Relaxed structures from a DFT study of MoCl3 adsorbed on Mo(110)

They can include metastable forms and reference structures, such as a clean host or a free molecule. Learned potentials proposed many of the starting structures, and made any amorphous part.

A slab (Cl3Mo65), relaxed in rev-vdW-DF2 with the first 32 atoms held:
68
Lattice="10.9074 0 0 -3.6358 10.2836 0 0 0 25" pbc="T T F"
Mo 0 0 6
Mo 2.727 0 6
Mo 5.454 0 6
Mo 8.181 0 6
Mo -0.909 2.571 6
Mo 1.818 2.571 6
Mo 4.545 2.571 6
Mo 7.272 2.571 6
Mo -1.818 5.142 6
Mo 0.909 5.142 6
Mo 3.636 5.142 6
Mo 6.363 5.142 6
Mo -2.727 7.713 6
Mo 0 7.713 6
Mo 2.727 7.713 6
Mo 5.454 7.713 6
Mo 0.909 1.285 8.226
Mo 3.636 1.285 8.226
Mo 6.363 1.285 8.226
Mo 9.089 1.285 8.226
Mo 0 3.856 8.226
Mo 2.727 3.856 8.226
Mo 5.454 3.856 8.226
Mo 8.181 3.856 8.226
Mo -0.909 6.427 8.226
Mo 1.818 6.427 8.226
Mo 4.545 6.427 8.226
Mo 7.272 6.427 8.226
Mo -1.818 8.998 8.226
Mo 0.909 8.998 8.226
Mo 3.636 8.998 8.226
Mo 6.363 8.998 8.226
Mo 0.022 0.033 10.436
Mo 2.733 0.016 10.446
Mo 7.271 2.566 10.447
Mo -1.815 5.141 10.448
Mo 6.337 5.127 10.444
Mo 8.196 0.001 10.482
Mo -0.899 2.57 10.473
Mo 1.837 2.583 10.46
Mo 4.549 2.566 10.464
Mo 0.898 5.149 10.469
Mo 3.619 5.133 10.459
Mo -0.014 7.714 10.465
Mo 2.735 7.705 10.483
Mo 5.45 7.693 10.476
Mo 8.172 7.733 10.465
Mo 1.827 10.277 10.457
Mo 0.96 1.237 12.626
Mo 6.371 1.243 12.618
Mo 3.614 1.274 12.611
Mo 2.735 3.847 12.578
Mo 5.453 3.838 12.6
Mo 8.188 3.809 12.599
Mo -0.015 3.878 12.591
Mo 1.774 6.444 12.604
Mo 7.285 6.351 12.637
Mo -1.772 8.964 12.624
Mo 0.89 9.011 12.594
Mo 9.005 1.377 12.651
Mo -0.875 6.373 12.662
Mo 4.618 6.378 12.708
Mo 3.554 9.024 12.669
Mo 6.368 9.068 12.66
Mo 6.126 7.535 14.506
Cl 10.369 0.628 14.581
Cl -2.236 7.388 14.711
Cl 3.696 7.508 14.824

A slab (Cl3Mo65), relaxed in rev-vdW-DF2 with the first 32 atoms held:
68
Lattice="10.9074 0 0 -3.6358 10.2836 0 0 0 25" pbc="T T F"
Mo 0 0 6
Mo 2.727 0 6
Mo 5.454 0 6
Mo 8.181 0 6
Mo -0.909 2.571 6
Mo 1.818 2.571 6
Mo 4.545 2.571 6
Mo 7.272 2.571 6
Mo -1.818 5.142 6
Mo 0.909 5.142 6
Mo 3.636 5.142 6
Mo 6.363 5.142 6
Mo -2.727 7.713 6
Mo 0 7.713 6
Mo 2.727 7.713 6
Mo 5.454 7.713 6
Mo 0.909 1.285 8.226
Mo 3.636 1.285 8.226
Mo 6.363 1.285 8.226
Mo 9.089 1.285 8.226
Mo 0 3.856 8.226
Mo 2.727 3.856 8.226
Mo 5.454 3.856 8.226
Mo 8.181 3.856 8.226
Mo -0.909 6.427 8.226
Mo 1.818 6.427 8.226
Mo 4.545 6.427 8.226
Mo 7.272 6.427 8.226
Mo -1.818 8.998 8.226
Mo 0.909 8.998 8.226
Mo 3.636 8.998 8.226
Mo 6.363 8.998 8.226
Mo 6.349 5.09 10.407
Mo 2.751 7.727 10.431
Mo 2.735 0.008 10.454
Mo 5.46 0.005 10.467
Mo 8.192 0 10.458
Mo 1.807 2.571 10.47
Mo 4.529 2.56 10.467
Mo 7.277 2.559 10.457
Mo 9.977 2.57 10.451
Mo 0.904 5.148 10.469
Mo 3.623 5.146 10.463
Mo 9.078 5.146 10.496
Mo -2.69 7.74 10.46
Mo 0.017 7.718 10.466
Mo 5.448 7.716 10.457
Mo -3.631 10.278 10.491
Mo 7.148 6.404 12.526
Mo 0.906 1.32 12.577
Mo 3.633 1.274 12.606
Mo 6.375 1.28 12.59
Mo 9.08 1.321 12.61
Mo 2.795 3.792 12.622
Mo 0.047 3.852 12.616
Mo 5.44 3.857 12.56
Mo 1.882 6.424 12.63
Mo 4.471 6.428 12.626
Mo 0.904 9.003 12.58
Mo 3.681 8.995 12.605
Mo 8.216 3.852 12.746
Mo -0.89 6.462 12.734
Mo -1.757 8.953 12.706
Mo 6.312 9.075 12.68
Mo 8.224 6.717 14.523
Cl 0.526 5.468 14.556
Cl -3.128 9.091 14.87
Cl 8.177 4.411 15.23

A slab (Cl3Mo65), relaxed in rev-vdW-DF2 with the first 32 atoms held:
68
Lattice="10.9074 0 0 -3.6358 10.2836 0 0 0 25" pbc="T T F"
Mo 0 0 6
Mo 2.727 0 6
Mo 5.454 0 6
Mo 8.181 0 6
Mo -0.909 2.571 6
Mo 1.818 2.571 6
Mo 4.545 2.571 6
Mo 7.272 2.571 6
Mo -1.818 5.142 6
Mo 0.909 5.142 6
Mo 3.636 5.142 6
Mo 6.363 5.142 6
Mo -2.727 7.713 6
Mo 0 7.713 6
Mo 2.727 7.713 6
Mo 5.454 7.713 6
Mo 0.909 1.285 8.226
Mo 3.636 1.285 8.226
Mo 6.363 1.285 8.226
Mo 9.089 1.285 8.226
Mo 0 3.856 8.226
Mo 2.727 3.856 8.226
Mo 5.454 3.856 8.226
Mo 8.181 3.856 8.226
Mo -0.909 6.427 8.226
Mo 1.818 6.427 8.226
Mo 4.545 6.427 8.226
Mo 7.272 6.427 8.226
Mo -1.818 8.998 8.226
Mo 0.909 8.998 8.226
Mo 3.636 8.998 8.226
Mo 6.363 8.998 8.226
Mo 3.653 5.167 10.449
Mo -2.72 7.692 10.443
Mo 7.261 10.255 10.433
Mo 2.708 0.005 10.466
Mo 5.441 0.005 10.458
Mo 8.174 0.001 10.464
Mo 10.003 2.545 10.465
Mo 1.814 2.567 10.476
Mo 4.542 2.59 10.464
Mo 7.269 2.575 10.457
Mo -1.802 5.135 10.465
Mo 0.926 5.132 10.488
Mo 6.367 5.145 10.456
Mo -0.009 7.712 10.453
Mo 2.727 7.712 10.476
Mo 5.47 7.718 10.451
Mo 6.339 1.272 12.61
Mo 9.046 1.272 12.606
Mo 5.521 3.811 12.612
Mo 8.174 3.858 12.587
Mo 4.603 6.383 12.614
Mo 7.251 6.417 12.601
Mo -0.917 6.455 12.609
Mo 1.753 6.514 12.62
Mo -1.789 8.98 12.611
Mo 0.971 8.983 12.601
Mo 3.643 9.028 12.593
Mo 6.352 8.989 12.563
Mo 0.83 1.264 12.666
Mo 3.666 1.295 12.676
Mo -0.026 3.87 12.731
Mo 2.77 3.857 12.716
Mo 1.575 2.615 14.54
Cl 3.12 5.73 14.544
Cl 2.345 0.279 14.704
Cl -0.005 4.266 15.241

A slab (Cl3Mo65), relaxed in rev-vdW-DF2 with the first 32 atoms held:
68
Lattice="10.9074 0 0 -3.6358 10.2836 0 0 0 25" pbc="T T F"
Mo 0 0 6
Mo 2.727 0 6
Mo 5.454 0 6
Mo 8.181 0 6
Mo -0.909 2.571 6
Mo 1.818 2.571 6
Mo 4.545 2.571 6
Mo 7.272 2.571 6
Mo -1.818 5.142 6
Mo 0.909 5.142 6
Mo 3.636 5.142 6
Mo 6.363 5.142 6
Mo -2.727 7.713 6
Mo 0 7.713 6
Mo 2.727 7.713 6
Mo 5.454 7.713 6
Mo 0.909 1.285 8.226
Mo 3.636 1.285 8.226
Mo 6.363 1.285 8.226
Mo 9.089 1.285 8.226
Mo 0 3.856 8.226
Mo 2.727 3.856 8.226
Mo 5.454 3.856 8.226
Mo 8.181 3.856 8.226
Mo -0.909 6.427 8.226
Mo 1.818 6.427 8.226
Mo 4.545 6.427 8.226
Mo 7.272 6.427 8.226
Mo -1.818 8.998 8.226
Mo 0.909 8.998 8.226
Mo 3.636 8.998 8.226
Mo 6.363 8.998 8.226
Mo 0.013 0.011 10.446
Mo 0.905 5.14 10.447
Mo 3.631 5.113 10.444
Mo -2.703 7.745 10.436
Mo 2.725 7.715 10.448
Mo 2.732 0.022 10.46
Mo 1.812 2.574 10.464
Mo 4.542 2.553 10.459
Mo 7.261 2.576 10.483
Mo 9.99 2.577 10.457
Mo 6.345 5.131 10.477
Mo -1.822 5.157 10.482
Mo -0.004 7.722 10.473
Mo 5.476 7.711 10.465
Mo 1.828 10.276 10.469
Mo 4.551 10.272 10.464
Mo 6.393 1.25 12.603
Mo 0.905 1.261 12.611
Mo 3.625 1.29 12.579
Mo 9.108 1.271 12.594
Mo 2.711 3.849 12.6
Mo -0.042 3.85 12.618
Mo 1.771 6.418 12.599
Mo 4.468 6.414 12.637
Mo -1.88 9.031 12.625
Mo 0.935 8.992 12.591
Mo 6.315 9.031 12.625
Mo 8.232 3.789 12.668
Mo 5.385 3.909 12.708
Mo -0.794 6.378 12.651
Mo 7.337 6.458 12.66
Mo 3.574 9.012 12.662
Mo 5.973 5.719 14.506
Cl -1.952 7.417 14.582
Cl 4.987 8.069 14.711
Cl 6.759 3.42 14.825

A slab (Cl3Mo65), relaxed in rev-vdW-DF2 with the first 32 atoms held:
68
Lattice="10.9074 0 0 -3.6358 10.2836 0 0 0 25" pbc="T T F"
Mo 0 0 6
Mo 2.727 0 6
Mo 5.454 0 6
Mo 8.181 0 6
Mo -0.909 2.571 6
Mo 1.818 2.571 6
Mo 4.545 2.571 6
Mo 7.272 2.571 6
Mo -1.818 5.142 6
Mo 0.909 5.142 6
Mo 3.636 5.142 6
Mo 6.363 5.142 6
Mo -2.727 7.713 6
Mo 0 7.713 6
Mo 2.727 7.713 6
Mo 5.454 7.713 6
Mo 0.909 1.285 8.226
Mo 3.636 1.285 8.226
Mo 6.363 1.285 8.226
Mo 9.089 1.285 8.226
Mo 0 3.856 8.226
Mo 2.727 3.856 8.226
Mo 5.454 3.856 8.226
Mo 8.181 3.856 8.226
Mo -0.909 6.427 8.226
Mo 1.818 6.427 8.226
Mo 4.545 6.427 8.226
Mo 7.272 6.427 8.226
Mo -1.818 8.998 8.226
Mo 0.909 8.998 8.226
Mo 3.636 8.998 8.226
Mo 6.363 8.998 8.226
Mo 4.534 2.579 10.436
Mo 0.911 5.14 10.449
Mo 5.453 0.007 10.47
Mo 8.171 0.007 10.469
Mo 10.89 0.004 10.474
Mo 1.808 2.539 10.461
Mo 7.265 2.569 10.47
Mo 9.998 2.566 10.457
Mo -1.807 5.133 10.451
Mo 3.663 5.162 10.461
Mo 6.378 5.167 10.459
Mo -2.721 7.709 10.484
Mo 0.012 7.705 10.451
Mo 2.732 7.715 10.457
Mo 5.445 7.728 10.474
Mo -0.928 10.26 10.459
Mo 3.697 1.232 12.641
Mo 9.089 1.278 12.615
Mo 5.525 3.817 12.642
Mo 8.243 3.828 12.605
Mo -0.039 3.878 12.62
Mo 2.662 3.902 12.622
Mo -0.89 6.414 12.615
Mo 7.302 6.429 12.557
Mo 1.785 6.457 12.62
Mo 0.957 8.948 12.605
Mo -1.81 8.969 12.557
Mo 3.642 9.001 12.615
Mo 6.351 9.006 12.601
Mo 0.87 1.342 12.659
Mo 6.324 1.313 12.674
Mo 4.478 6.444 12.659
Mo 3.807 3.09 14.582
Cl 2.373 1.027 14.756
Cl 5.272 5.13 14.758
Cl 2.76 3.828 16.539
